Relaxed structures from a DFT study of the etch step (*Si)SiCl3 → *SiCl + SiCl2(g) (SiCl2 leaving; once the site has reacted with 2 HCl) on Si(111), with one Cl on each top Si atom

They can include metastable forms and reference structures, such as a clean host or a free molecule. Learned potentials proposed many of the starting structures, and made any amorphous part.

A slab (Cl10H10Si54), relaxed in r2SCAN+rVV10 with the first 27 atoms held:
74
Lattice="11.531 0 0 -5.7655 9.9861 0 0 0 25" pbc="T T F"
H 1.921 1.11 6
H 5.765 1.11 6
H 9.609 1.11 6
H 0 4.439 6
H 3.843 4.439 6
H 7.687 4.439 6
H -1.922 7.767 6
H 1.921 7.767 6
H 5.765 7.767 6
Si 1.922 1.11 7.495
Si 5.765 1.11 7.495
Si 9.609 1.11 7.495
Si 0 4.438 7.495
Si 3.844 4.438 7.495
Si 7.687 4.438 7.495
Si -1.922 7.767 7.495
Si 1.922 7.767 7.495
Si 5.766 7.767 7.495
Si 0 0 8.28
Si 3.844 0 8.28
Si 7.687 0 8.28
Si -1.922 3.329 8.28
Si 1.922 3.329 8.28
Si 5.766 3.329 8.28
Si -3.844 6.657 8.28
Si 0 6.657 8.28
Si 3.844 6.657 8.28
Si 3.854 0.038 10.644
Si 11.516 0.006 10.631
Si 1.912 3.323 10.649
Si 5.76 3.342 10.638
Si 9.607 3.313 10.631
Si 0.037 6.647 10.644
Si 3.851 6.645 10.638
Si -3.796 6.686 10.569
Si 1.911 9.98 10.624
Si 5.841 5.591 11.329
Si 7.673 2.209 11.409
Si -1.915 5.547 11.355
Si -3.84 8.884 11.355
Si -0.006 8.872 11.422
Si 3.829 8.868 11.409
Si -0.006 2.215 11.464
Si 3.832 2.256 11.499
Si 1.948 5.518 11.498
H 4.521 4.822 13.685
Si -2.011 5.536 13.678
Si 5.821 5.576 13.654
Si -3.899 8.801 13.678
Si -0.04 2.195 13.843
Si 7.634 2.176 13.762
Si 3.781 8.849 13.761
Si -0.042 8.851 13.779
Si 3.76 2.165 13.892
Si 1.838 5.5 13.891
Si -0.162 4.45 14.55
Si 7.652 4.391 14.503
Si -1.977 7.734 14.502
Si 5.707 7.754 14.503
Si 1.85 0.958 14.551
Si 5.718 1.077 14.581
Si 9.554 1.075 14.553
Si 1.872 7.739 14.581
Si 3.285 4.113 15.162
Cl 4.742 4.948 16.346
Cl 1.866 0.482 16.556
Cl 5.754 1.094 16.643
Cl 9.56 1.079 16.616
Cl 7.768 4.367 16.557
Cl -0.569 4.705 16.553
Cl -1.956 7.747 16.559
Cl 1.905 7.76 16.643
Cl 5.742 7.867 16.557
Cl 2.174 3.474 16.775

A slab (Cl11H11Si54), relaxed in r2SCAN+rVV10 with the first 27 atoms held:
76
Lattice="11.531 0 0 -5.7655 9.9861 0 0 0 25" pbc="T T F"
H 1.921 1.11 6
H 5.765 1.11 6
H 9.609 1.11 6
H 0 4.439 6
H 3.843 4.439 6
H 7.687 4.439 6
H -1.922 7.767 6
H 1.921 7.767 6
H 5.765 7.767 6
Si 1.922 1.11 7.495
Si 5.765 1.11 7.495
Si 9.609 1.11 7.495
Si 0 4.438 7.495
Si 3.844 4.438 7.495
Si 7.687 4.438 7.495
Si -1.922 7.767 7.495
Si 1.922 7.767 7.495
Si 5.766 7.767 7.495
Si 0 0 8.28
Si 3.844 0 8.28
Si 7.687 0 8.28
Si -1.922 3.329 8.28
Si 1.922 3.329 8.28
Si 5.766 3.329 8.28
Si -3.844 6.657 8.28
Si 0 6.657 8.28
Si 3.844 6.657 8.28
Si 7.701 0.007 10.631
Si 5.76 3.347 10.635
Si 9.591 3.338 10.615
Si -3.846 6.682 10.603
Si -1.892 9.957 10.575
Si 5.748 9.982 10.621
Si 1.93 3.322 10.654
Si 0.063 6.6 10.68
Si 3.815 6.639 10.667
Si 3.854 2.16 11.349
Si -3.823 8.912 11.348
Si -0.023 2.219 11.376
Si 7.678 2.233 11.418
Si -1.939 5.565 11.37
Si 5.775 5.588 11.413
Si 0.018 8.85 11.358
Si 3.838 8.861 11.448
Si 1.976 5.48 11.664
Si 3.822 2.196 13.676
Si -0.077 2.259 13.71
Si -2.052 5.615 13.698
Si -0.036 8.917 13.68
Si -3.805 9.019 13.673
Si 7.649 2.276 13.777
Si 5.797 5.752 13.76
Si 3.809 8.893 13.818
H 3.797 3.66 13.859
H 4.479 5.244 14.208
Si 1.819 5.546 14.222
Si 5.744 1.124 14.493
Si 9.554 1.133 14.543
Si 1.868 1.23 14.488
Si -0.236 4.446 14.542
Si -1.949 7.825 14.479
Si 5.865 7.969 14.515
Si 7.584 4.499 14.556
Si 1.822 7.859 14.605
Si 2.97 5.035 16.375
Cl 5.842 0.954 16.547
Cl 1.759 1.363 16.542
Cl -0.812 4.152 16.495
Cl -1.856 7.745 16.534
Cl 6.415 8.356 16.478
Cl 9.541 0.988 16.601
Cl 4.2 3.429 16.552
Cl 7.461 4.568 16.611
Cl 1.536 8.107 16.632
Cl 4.253 6.532 16.86
Cl 1.761 4.919 18.01

A slab (Cl9H11Si53), relaxed in r2SCAN+rVV10 with the first 27 atoms held:
73
Lattice="11.531 0 0 -5.7655 9.9861 0 0 0 27.5" pbc="T T F"
H 1.921 1.11 6
H 5.765 1.11 6
H 9.609 1.11 6
H 0 4.439 6
H 3.843 4.439 6
H 7.687 4.439 6
H -1.922 7.767 6
H 1.921 7.767 6
H 5.765 7.767 6
Si 1.922 1.11 7.495
Si 5.765 1.11 7.495
Si 9.609 1.11 7.495
Si 0 4.438 7.495
Si 3.844 4.438 7.495
Si 7.687 4.438 7.495
Si -1.922 7.767 7.495
Si 1.922 7.767 7.495
Si 5.766 7.767 7.495
Si 0 0 8.28
Si 3.844 0 8.28
Si 7.687 0 8.28
Si -1.922 3.329 8.28
Si 1.922 3.329 8.28
Si 5.766 3.329 8.28
Si -3.844 6.657 8.28
Si 0 6.657 8.28
Si 3.844 6.657 8.28
Si 7.675 0.006 10.627
Si 11.514 0.008 10.628
Si 1.922 3.337 10.645
Si 5.761 3.331 10.62
Si 9.602 3.336 10.626
Si -3.81 6.678 10.6
Si 3.848 6.657 10.643
Si -1.934 9.955 10.601
Si 0.063 6.629 10.677
Si 3.836 2.178 11.344
Si 5.81 5.571 11.341
Si -0.01 2.231 11.414
Si 7.678 2.226 11.411
Si -1.907 5.557 11.405
Si -3.866 8.882 11.414
Si -0.011 8.874 11.404
Si 3.827 8.882 11.417
Si 1.999 5.516 11.593
Si 3.736 2.113 13.661
Si 5.83 5.609 13.659
Si -0.108 8.975 13.748
Si -0.057 2.239 13.768
Si 7.639 2.249 13.764
Si -1.979 5.584 13.753
Si -3.937 8.867 13.77
Si 3.771 8.897 13.771
H 3.581 3.518 14.046
H 4.642 4.828 14.006
Si 1.759 5.671 14.051
Si 1.837 1.084 14.524
Si 9.553 1.131 14.54
Si 5.684 1.196 14.527
Si 7.655 4.469 14.52
Si -1.991 7.802 14.534
Si 5.679 7.762 14.533
Si -0.141 4.441 14.592
Si 1.784 7.938 14.586
Cl 2.944 5.103 15.695
Cl 9.574 1.136 16.601
Cl 1.897 1.156 16.582
Cl 5.633 1.259 16.587
Cl -0.309 4.389 16.643
Cl 7.55 4.486 16.579
Cl 5.69 7.729 16.593
Cl -1.976 7.794 16.594
Cl 1.75 8.135 16.636

A slab (Cl9H11Si53), relaxed in r2SCAN+rVV10 with the first 27 atoms held:
73
Lattice="11.531 0 0 -5.7655 9.9861 0 0 0 27.5" pbc="T T F"
H 1.922 1.11 6
H 5.765 1.11 6
H 9.609 1.11 6
H 0 4.438 6
H 3.843 4.438 6
H 7.687 4.438 6
H -1.922 7.767 6
H 1.922 7.767 6
H 5.765 7.767 6
Si 1.922 1.11 7.495
Si 5.766 1.11 7.495
Si 9.609 1.11 7.495
Si 0 4.438 7.495
Si 3.844 4.438 7.495
Si 7.687 4.438 7.495
Si -1.922 7.767 7.495
Si 1.922 7.767 7.495
Si 5.766 7.767 7.495
Si 0 0 8.28
Si 3.844 0 8.28
Si 7.687 0 8.28
Si -1.922 3.329 8.28
Si 1.922 3.329 8.28
Si 5.766 3.329 8.28
Si -3.844 6.658 8.28
Si 0 6.658 8.28
Si 3.844 6.658 8.28
Si 7.674 0.006 10.628
Si 11.513 0.005 10.629
Si 1.92 3.34 10.646
Si 5.762 3.33 10.62
Si 9.604 3.333 10.627
Si -3.803 6.675 10.599
Si 3.856 6.658 10.642
Si -1.938 9.961 10.603
Si 0.064 6.633 10.676
Si 5.819 5.569 11.339
Si -0.008 2.227 11.415
Si 3.833 2.184 11.351
Si 7.679 2.224 11.412
Si -1.898 5.553 11.407
Si -3.867 8.876 11.414
Si -0.016 8.879 11.404
Si 3.826 8.881 11.418
Si 2.003 5.523 11.586
Si 3.703 2.105 13.669
Si 5.836 5.56 13.658
Si -0.13 8.996 13.748
Si -0.055 2.22 13.768
Si 7.641 2.245 13.766
Si -1.943 5.574 13.756
Si -3.962 8.817 13.769
Si 3.76 8.883 13.774
H 4.703 4.684 13.966
Si 1.77 5.685 14.038
H 3.45 3.488 14.088
Si 1.821 1.032 14.52
Si 9.551 1.118 14.542
Si 5.668 1.219 14.533
Si 7.689 4.465 14.517
Si 5.648 7.712 14.537
Si -1.994 7.793 14.534
Si -0.105 4.423 14.596
Si 1.756 7.951 14.581
Cl 3.01 5.193 15.666
Cl 1.893 1.128 16.579
Cl 9.579 1.133 16.603
Cl 5.628 1.274 16.592
Cl -0.255 4.382 16.649
Cl 7.579 4.484 16.577
Cl 5.684 7.709 16.597
Cl -1.978 7.786 16.595
Cl 1.725 8.153 16.632

A slab (Cl9H11Si53), relaxed in r2SCAN+rVV10 with the first 27 atoms held:
73
Lattice="11.531 0 0 -5.7655 9.9861 0 0 0 27.5" pbc="T T F"
H 1.922 1.11 6
H 5.765 1.11 6
H 9.609 1.11 6
H 0 4.438 6
H 3.843 4.438 6
H 7.687 4.438 6
H -1.922 7.767 6
H 1.922 7.767 6
H 5.765 7.767 6
Si 1.922 1.11 7.495
Si 5.766 1.11 7.495
Si 9.609 1.11 7.495
Si 0 4.438 7.495
Si 3.844 4.438 7.495
Si 7.687 4.438 7.495
Si -1.922 7.767 7.495
Si 1.922 7.767 7.495
Si 5.766 7.767 7.495
Si 0 0 8.28
Si 3.844 0 8.28
Si 7.687 0 8.28
Si -1.922 3.329 8.28
Si 1.922 3.329 8.28
Si 5.766 3.329 8.28
Si -3.844 6.658 8.28
Si 0 6.658 8.28
Si 3.844 6.658 8.28
Si 7.68 0.003 10.627
Si 11.517 0.012 10.629
Si 1.927 3.323 10.643
Si 5.763 3.333 10.62
Si 9.598 3.338 10.627
Si -3.827 6.684 10.603
Si 3.833 6.653 10.645
Si -1.919 9.946 10.6
Si 0.054 6.616 10.677
Si 3.85 2.167 11.339
Si 5.793 5.575 11.348
Si -0.012 2.233 11.416
Si 7.679 2.224 11.41
Si -1.929 5.56 11.404
Si -3.856 8.896 11.413
Si 0.004 8.856 11.406
Si 3.832 8.88 11.414
Si 1.985 5.495 11.589
Si 3.853 2.142 13.657
Si -2.075 5.599 13.747
Si 5.802 5.716 13.664
Si 7.643 2.247 13.763
Si -0.048 2.28 13.771
Si -0.045 8.891 13.753
Si 3.808 8.919 13.768
Si -3.862 8.991 13.769
H 4.011 3.56 13.989
Si 1.731 5.617 14.044
H 4.499 5.187 14.082
Si 5.739 1.105 14.516
Si 1.901 1.218 14.535
Si 9.571 1.151 14.539
Si 7.559 4.467 14.527
Si -1.982 7.814 14.534
Si 5.768 7.879 14.522
Si -0.23 4.481 14.58
Si 1.869 7.874 14.595
Cl 2.795 4.825 15.679
Cl 9.575 1.126 16.6
Cl 1.928 1.209 16.595
Cl 5.668 1.192 16.574
Cl -0.426 4.407 16.629
Cl 7.475 4.476 16.585
Cl -1.969 7.802 16.594
Cl 5.731 7.779 16.581
Cl 1.828 8.036 16.647

A slab (Cl9H11Si53), relaxed in r2SCAN+rVV10 with the first 27 atoms held:
73
Lattice="11.531 0 0 -5.7655 9.9861 0 0 0 27.5" pbc="T T F"
H 1.921 1.11 6
H 5.765 1.11 6
H 9.609 1.11 6
H 0 4.439 6
H 3.843 4.439 6
H 7.687 4.439 6
H -1.922 7.767 6
H 1.921 7.767 6
H 5.765 7.767 6
Si 1.922 1.11 7.495
Si 5.765 1.11 7.495
Si 9.609 1.11 7.495
Si 0 4.438 7.495
Si 3.844 4.438 7.495
Si 7.687 4.438 7.495
Si -1.922 7.767 7.495
Si 1.922 7.767 7.495
Si 5.766 7.767 7.495
Si 0 0 8.28
Si 3.844 0 8.28
Si 7.687 0 8.28
Si -1.922 3.329 8.28
Si 1.922 3.329 8.28
Si 5.766 3.329 8.28
Si -3.844 6.657 8.28
Si 0 6.657 8.28
Si 3.844 6.657 8.28
Si 7.673 0.005 10.627
Si 11.513 0.005 10.629
Si 1.92 3.342 10.645
Si 5.761 3.33 10.62
Si 9.604 3.333 10.627
Si -3.803 6.674 10.599
Si 3.855 6.657 10.642
Si -1.939 9.962 10.603
Si 0.063 6.634 10.676
Si 5.818 5.569 11.338
Si -0.008 2.226 11.414
Si 3.832 2.185 11.351
Si 7.679 2.225 11.41
Si -1.898 5.553 11.406
Si -3.867 8.876 11.412
Si -0.017 8.88 11.403
Si 3.824 8.88 11.417
Si 2.001 5.525 11.584
Si 3.695 2.102 13.668
Si 5.839 5.553 13.656
Si -0.135 9 13.746
Si -0.055 2.217 13.767
Si 7.642 2.244 13.764
Si -1.936 5.575 13.755
Si -3.966 8.808 13.767
Si 3.759 8.881 13.772
H 4.719 4.656 13.961
Si 1.77 5.688 14.036
H 3.434 3.485 14.089
Si 1.817 1.023 14.519
Si 9.551 1.115 14.539
Si 5.666 1.225 14.531
Si 7.696 4.464 14.514
Si 5.643 7.705 14.537
Si -1.994 7.792 14.533
Si -0.099 4.419 14.596
Si 1.752 7.954 14.577
Cl 3.024 5.203 15.656
Cl 1.892 1.121 16.578
Cl 9.579 1.132 16.6
Cl 5.625 1.283 16.589
Cl -0.249 4.382 16.649
Cl 7.584 4.483 16.573
Cl 5.682 7.71 16.596
Cl -1.979 7.787 16.594
Cl 1.719 8.16 16.627
